Relaxed structures: I4/mmm Pt2Si(101) on Fm-3m Rh(111)

3 cells of Pt2Si(101) on 7 of Rh(111), with [1-3-1] along [2-31]; the film is strained by +4.1% and −0.6% in the plane and −1.8% along its normal. The learned potential PET-MAD placed the film on the substrate, for up to three pairs of terminations. DFT then relaxed up to 6 Å on each side of the interface, with the rest of the substrate held and the rest of the film rigid, and the same atoms of each slab alone.

The interface (24 Pt, 42 Rh and 12 Si atoms), relaxed in r2SCAN+rVV10:
78
Lattice="-1.3416 6.971 0 -5.3662 -4.6473 0 0 0 38.4" pbc="T T F"
Rh -5.364 -1.55 7.356
Rh -2.681 -1.55 7.356
Rh -4.022 0.774 7.356
Rh -1.339 0.774 7.356
Rh -5.364 3.098 7.356
Rh -2.681 3.098 7.356
Rh -1.339 5.421 7.356
Rh -5.365 -3.1 9.495
Rh -4.024 -0.777 9.495
Rh -1.341 -0.777 9.495
Rh -5.365 1.547 9.495
Rh -2.682 1.547 9.495
Rh -4.024 3.87 9.495
Rh -1.341 3.87 9.495
Rh -5.36 -4.643 11.657
Rh -4.019 -2.319 11.657
Rh -5.36 0.005 11.657
Rh -2.677 0.005 11.657
Rh -4.019 2.328 11.657
Rh -1.336 2.328 11.657
Rh -2.677 4.652 11.657
Rh -5.357 -1.532 13.844
Rh -1.337 0.768 13.848
Rh -5.34 3.105 13.845
Rh -2.672 -1.546 13.864
Rh -4.011 0.782 13.872
Rh -2.668 3.105 13.864
Rh -1.336 5.432 13.863
Rh -5.357 -3.105 15.967
Rh -4.018 -0.756 16.042
Rh -5.342 1.568 16.033
Rh -1.337 3.902 16.036
Rh -1.355 -0.783 16.064
Rh -2.687 1.54 16.052
Rh -3.996 3.86 16.059
Rh -4.035 -2.373 18.088
Rh -0.021 0.036 18.117
Rh -1.27 2.359 18.063
Rh -5.335 -0.043 18.25
Rh -2.694 4.644 18.307
Rh -2.648 0.034 18.386
Rh -4.051 2.294 18.442
Pt -3.319 -1.675 20.419
Pt -5.99 1.376 20.374
Pt -2.099 2.111 20.415
Si -5.615 -1.005 20.563
Si -1.501 -0.173 20.671
Si -4.284 2.988 20.804
Pt -5.157 -3.248 21.76
Pt -3.836 0.594 21.84
Pt -2.411 4.481 21.771
Pt -5.599 -0.954 23.322
Pt -1.56 -0.164 23.295
Pt -4.252 2.952 23.317
Si -5.154 -3.261 24.119
Si -3.807 0.604 24.144
Si -2.457 4.49 24.12
Pt -3.357 -1.713 24.895
Pt -6.04 1.385 24.895
Pt -2.016 2.16 24.895
Pt -5.247 -3.349 26.536
Pt -3.906 0.523 26.536
Pt -2.564 4.396 26.536
Si -3.463 -1.805 27.313
Si -6.147 1.293 27.313
Si -2.122 2.068 27.313
Pt -5.71 -1.039 28.118
Pt -1.685 -0.265 28.118
Pt -4.369 2.833 28.118
Pt -3.486 -1.823 29.688
Pt -6.169 1.276 29.688
Pt -2.144 2.05 29.688
Si -5.722 -1.047 30.635
Si -1.697 -0.272 30.635
Si -4.38 2.826 30.635
Pt -5.274 -3.369 31.035
Pt -3.932 0.503 31.035
Pt -2.59 4.376 31.035

The strained slab of I4/mmm Pt2Si(101) alone (24 Pt and 12 Si atoms), relaxed in r2SCAN+rVV10:
36
Lattice="-1.3416 6.971 0 -5.3662 -4.6473 0 0 0 24" pbc="T T F"
Pt -3.358 -1.718 6.703
Pt -6.041 1.38 6.703
Pt -2.016 2.155 6.703
Si -5.595 -0.944 7.111
Si -1.57 -0.169 7.111
Si -4.253 2.929 7.111
Pt -5.148 -3.268 8.034
Pt -3.807 0.604 8.034
Pt -2.465 4.477 8.034
Pt -5.6 -0.947 9.605
Pt -1.576 -0.173 9.605
Pt -4.259 2.926 9.605
Si -5.154 -3.273 10.402
Si -3.812 0.6 10.402
Si -2.471 4.472 10.402
Pt -3.363 -1.725 11.181
Pt -6.046 1.373 11.181
Pt -2.021 2.147 11.181
Pt -5.253 -3.361 12.821
Pt -3.911 0.511 12.821
Pt -2.569 4.384 12.821
Si -3.469 -1.817 13.598
Si -6.152 1.281 13.598
Si -2.127 2.056 13.598
Pt -5.715 -1.051 14.404
Pt -1.691 -0.277 14.404
Pt -4.374 2.821 14.404
Pt -3.491 -1.835 15.973
Pt -6.174 1.263 15.973
Pt -2.149 2.038 15.973
Si -5.727 -1.059 16.92
Si -1.702 -0.284 16.92
Si -4.385 2.814 16.92
Pt -5.279 -3.381 17.32
Pt -3.937 0.491 17.32
Pt -2.596 4.364 17.32
